Relaxed structures from a DFT study of SiF4 adsorbed on Ir(211)

They can include metastable forms and reference structures, such as a clean host or a free molecule. Learned potentials proposed many of the starting structures, and made any amorphous part.

A slab (F4Ir72Si), relaxed in rev-vdW-DF2 with the first 36 atoms held:
77
Lattice="10.5678 0 0 -2.1136 10.3543 0 0 0 27.5" pbc="T T F"
Ir 9.511 0.863 6
Ir 7.397 2.589 6
Ir 5.284 4.314 6
Ir 3.17 6.04 6
Ir 1.057 7.766 6
Ir -1.057 9.492 6
Ir 3.523 0 6.788
Ir 1.409 1.726 6.788
Ir -0.705 3.451 6.788
Ir 7.75 5.177 6.788
Ir 5.636 6.903 6.788
Ir 3.523 8.629 6.788
Ir 5.988 0.863 7.575
Ir 3.875 2.589 7.575
Ir 1.761 4.314 7.575
Ir -0.352 6.04 7.575
Ir 8.102 7.766 7.575
Ir 5.988 9.492 7.575
Ir 0 0 8.363
Ir 8.454 1.726 8.363
Ir 6.341 3.451 8.363
Ir 4.227 5.177 8.363
Ir 2.114 6.903 8.363
Ir 0 8.629 8.363
Ir 2.466 0.863 9.151
Ir 0.352 2.589 9.151
Ir 8.806 4.314 9.151
Ir 6.693 6.04 9.151
Ir 4.579 7.766 9.151
Ir 2.466 9.492 9.151
Ir 7.045 0 9.938
Ir 4.932 1.726 9.938
Ir 2.818 3.451 9.938
Ir 0.705 5.177 9.938
Ir -1.409 6.903 9.938
Ir 7.045 8.629 9.938
Ir 9.496 0.845 10.719
Ir 7.383 2.57 10.719
Ir 5.269 4.296 10.719
Ir 3.155 6.022 10.719
Ir 1.042 7.748 10.719
Ir -1.072 9.473 10.719
Ir 1.387 1.698 11.454
Ir 9.841 3.424 11.454
Ir 7.728 5.15 11.454
Ir 5.614 6.875 11.454
Ir 3.5 8.601 11.454
Ir 1.387 10.327 11.454
Ir 5.993 0.868 12.254
Ir 3.879 2.594 12.254
Ir 1.765 4.319 12.255
Ir -0.348 6.045 12.254
Ir 8.106 7.771 12.254
Ir 5.994 9.498 12.253
Ir 8.453 1.724 13.149
Ir 6.339 3.45 13.15
Ir 4.226 5.176 13.148
Ir 2.112 6.901 13.148
Ir -0.001 8.627 13.15
Ir 8.453 10.353 13.149
Ir 2.454 0.848 13.777
Ir 0.341 2.574 13.776
Ir 8.794 4.3 13.777
Ir 6.681 6.026 13.777
Ir 4.569 7.753 13.775
Ir 2.454 9.477 13.777
Ir 4.871 1.65 14.499
Ir 2.757 3.376 14.5
Ir 0.643 5.102 14.5
Ir 9.097 6.828 14.499
Ir 6.985 8.554 14.498
Ir 4.871 10.281 14.498
F 3.929 4.999 17.191
F 1.964 6.666 17.169
F 4.388 7.533 17.293
Si 3.408 6.383 17.733
F 3.345 6.329 19.305

A slab (F4Ir72Si), relaxed in rev-vdW-DF2 with the first 36 atoms held:
77
Lattice="10.5678 0 0 -2.1136 10.3543 0 0 0 27.5" pbc="T T F"
Ir 9.511 0.863 6
Ir 7.397 2.589 6
Ir 5.284 4.314 6
Ir 3.17 6.04 6
Ir 1.057 7.766 6
Ir -1.057 9.492 6
Ir 3.523 0 6.788
Ir 1.409 1.726 6.788
Ir -0.705 3.451 6.788
Ir 7.75 5.177 6.788
Ir 5.636 6.903 6.788
Ir 3.523 8.629 6.788
Ir 5.988 0.863 7.575
Ir 3.875 2.589 7.575
Ir 1.761 4.314 7.575
Ir -0.352 6.04 7.575
Ir 8.102 7.766 7.575
Ir 5.988 9.492 7.575
Ir 0 0 8.363
Ir 8.454 1.726 8.363
Ir 6.341 3.451 8.363
Ir 4.227 5.177 8.363
Ir 2.114 6.903 8.363
Ir 0 8.629 8.363
Ir 2.466 0.863 9.151
Ir 0.352 2.589 9.151
Ir 8.806 4.314 9.151
Ir 6.693 6.04 9.151
Ir 4.579 7.766 9.151
Ir 2.466 9.492 9.151
Ir 7.045 0 9.938
Ir 4.932 1.726 9.938
Ir 2.818 3.451 9.938
Ir 0.705 5.177 9.938
Ir -1.409 6.903 9.938
Ir 7.045 8.629 9.938
Ir 9.496 0.844 10.719
Ir 7.383 2.57 10.719
Ir 5.269 4.296 10.719
Ir 3.155 6.022 10.719
Ir 1.042 7.747 10.719
Ir -1.072 9.473 10.719
Ir 1.387 1.698 11.454
Ir 9.841 3.424 11.454
Ir 7.727 5.15 11.455
Ir 5.614 6.876 11.454
Ir 3.5 8.601 11.454
Ir 1.387 10.327 11.455
Ir 5.991 0.868 12.255
Ir 3.88 2.592 12.255
Ir 1.766 4.319 12.254
Ir -0.348 6.045 12.254
Ir 8.106 7.771 12.254
Ir 5.993 9.497 12.254
Ir 8.452 1.723 13.149
Ir 6.339 3.449 13.15
Ir 4.225 5.175 13.149
Ir 2.112 6.901 13.149
Ir -0.002 8.627 13.149
Ir 8.453 10.353 13.149
Ir 2.453 0.848 13.777
Ir 0.34 2.574 13.777
Ir 8.796 4.3 13.776
Ir 6.681 6.026 13.776
Ir 4.568 7.751 13.777
Ir 2.454 9.476 13.777
Ir 4.872 1.653 14.498
Ir 2.755 3.377 14.498
Ir 0.643 5.102 14.499
Ir 9.098 6.829 14.499
Ir 6.984 8.554 14.499
Ir 4.872 10.278 14.498
F 7.988 3.398 16.98
F 5.99 5.036 16.985
F 5.609 2.532 17.454
Si 6.603 3.744 17.642
F 6.814 3.996 19.18

A slab (F4Ir72Si), relaxed in rev-vdW-DF2 with the first 36 atoms held:
77
Lattice="10.5678 0 0 -2.1136 10.3543 0 0 0 27.5" pbc="T T F"
Ir 9.511 0.863 6
Ir 7.397 2.589 6
Ir 5.284 4.314 6
Ir 3.17 6.04 6
Ir 1.057 7.766 6
Ir -1.057 9.492 6
Ir 3.523 0 6.788
Ir 1.409 1.726 6.788
Ir -0.705 3.451 6.788
Ir 7.75 5.177 6.788
Ir 5.636 6.903 6.788
Ir 3.523 8.629 6.788
Ir 5.988 0.863 7.575
Ir 3.875 2.589 7.575
Ir 1.761 4.314 7.575
Ir -0.352 6.04 7.575
Ir 8.102 7.766 7.575
Ir 5.988 9.492 7.575
Ir 0 0 8.363
Ir 8.454 1.726 8.363
Ir 6.341 3.451 8.363
Ir 4.227 5.177 8.363
Ir 2.114 6.903 8.363
Ir 0 8.629 8.363
Ir 2.466 0.863 9.151
Ir 0.352 2.589 9.151
Ir 8.806 4.314 9.151
Ir 6.693 6.04 9.151
Ir 4.579 7.766 9.151
Ir 2.466 9.492 9.151
Ir 7.045 0 9.938
Ir 4.932 1.726 9.938
Ir 2.818 3.451 9.938
Ir 0.705 5.177 9.938
Ir -1.409 6.903 9.938
Ir 7.045 8.629 9.938
Ir 9.496 0.845 10.719
Ir 7.383 2.57 10.719
Ir 5.269 4.296 10.719
Ir 3.155 6.022 10.719
Ir 1.042 7.747 10.719
Ir -1.072 9.473 10.719
Ir 1.387 1.698 11.454
Ir 9.841 3.424 11.454
Ir 7.728 5.15 11.455
Ir 5.614 6.876 11.454
Ir 3.5 8.601 11.454
Ir 1.387 10.327 11.455
Ir 5.992 0.869 12.255
Ir 3.88 2.593 12.255
Ir 1.766 4.32 12.254
Ir -0.348 6.045 12.254
Ir 8.106 7.771 12.254
Ir 5.993 9.497 12.254
Ir 8.453 1.724 13.149
Ir 6.34 3.45 13.15
Ir 4.226 5.175 13.149
Ir 2.113 6.901 13.149
Ir -0.001 8.627 13.149
Ir 8.453 10.353 13.149
Ir 2.453 0.849 13.777
Ir 0.341 2.575 13.777
Ir 8.796 4.301 13.776
Ir 6.682 6.027 13.777
Ir 4.568 7.751 13.777
Ir 2.455 9.476 13.777
Ir 4.873 1.654 14.498
Ir 2.756 3.378 14.499
Ir 0.644 5.103 14.499
Ir 9.099 6.829 14.499
Ir 6.984 8.554 14.499
Ir 4.872 10.278 14.498
F 8.008 3.376 16.977
F 6.016 5.022 16.98
F 5.629 2.524 17.476
Si 6.628 3.733 17.645
F 6.851 3.999 19.18

A slab (F4Ir72Si), relaxed in rev-vdW-DF2 with the first 36 atoms held:
77
Lattice="10.5678 0 0 -2.1136 10.3543 0 0 0 27.5" pbc="T T F"
Ir 9.511 0.863 6
Ir 7.397 2.589 6
Ir 5.284 4.314 6
Ir 3.17 6.04 6
Ir 1.057 7.766 6
Ir -1.057 9.492 6
Ir 3.523 0 6.788
Ir 1.409 1.726 6.788
Ir -0.705 3.451 6.788
Ir 7.75 5.177 6.788
Ir 5.636 6.903 6.788
Ir 3.523 8.629 6.788
Ir 5.988 0.863 7.575
Ir 3.875 2.589 7.575
Ir 1.761 4.314 7.575
Ir -0.352 6.04 7.575
Ir 8.102 7.766 7.575
Ir 5.988 9.492 7.575
Ir 0 0 8.363
Ir 8.454 1.726 8.363
Ir 6.341 3.451 8.363
Ir 4.227 5.177 8.363
Ir 2.114 6.903 8.363
Ir 0 8.629 8.363
Ir 2.466 0.863 9.151
Ir 0.352 2.589 9.151
Ir 8.806 4.314 9.151
Ir 6.693 6.04 9.151
Ir 4.579 7.766 9.151
Ir 2.466 9.492 9.151
Ir 7.045 0 9.938
Ir 4.932 1.726 9.938
Ir 2.818 3.451 9.938
Ir 0.705 5.177 9.938
Ir -1.409 6.903 9.938
Ir 7.045 8.629 9.938
Ir 9.496 0.845 10.719
Ir 7.382 2.57 10.72
Ir 5.269 4.296 10.72
Ir 3.156 6.021 10.719
Ir 1.042 7.747 10.719
Ir -1.072 9.473 10.719
Ir 1.386 1.699 11.453
Ir 9.841 3.424 11.454
Ir 7.728 5.15 11.455
Ir 5.614 6.875 11.454
Ir 3.501 8.601 11.453
Ir 1.387 10.327 11.454
Ir 5.992 0.868 12.255
Ir 3.88 2.593 12.255
Ir 1.765 4.319 12.254
Ir -0.348 6.045 12.254
Ir 8.106 7.771 12.254
Ir 5.993 9.497 12.254
Ir 8.453 1.724 13.149
Ir 6.339 3.45 13.149
Ir 4.225 5.175 13.149
Ir 2.112 6.901 13.147
Ir -0.002 8.626 13.148
Ir 8.453 10.353 13.147
Ir 2.453 0.849 13.776
Ir 0.34 2.574 13.777
Ir 8.795 4.3 13.777
Ir 6.681 6.026 13.777
Ir 4.567 7.751 13.777
Ir 2.455 9.476 13.776
Ir 4.87 1.651 14.5
Ir 2.756 3.377 14.499
Ir 0.644 5.103 14.5
Ir 9.097 6.827 14.499
Ir 6.984 8.554 14.5
Ir 4.871 10.279 14.499
F 1.379 8.317 16.946
F -0.619 9.953 16.946
F 3.841 0.426 17.616
Si 0.73 9.562 17.659
F 0.43 9.196 19.16
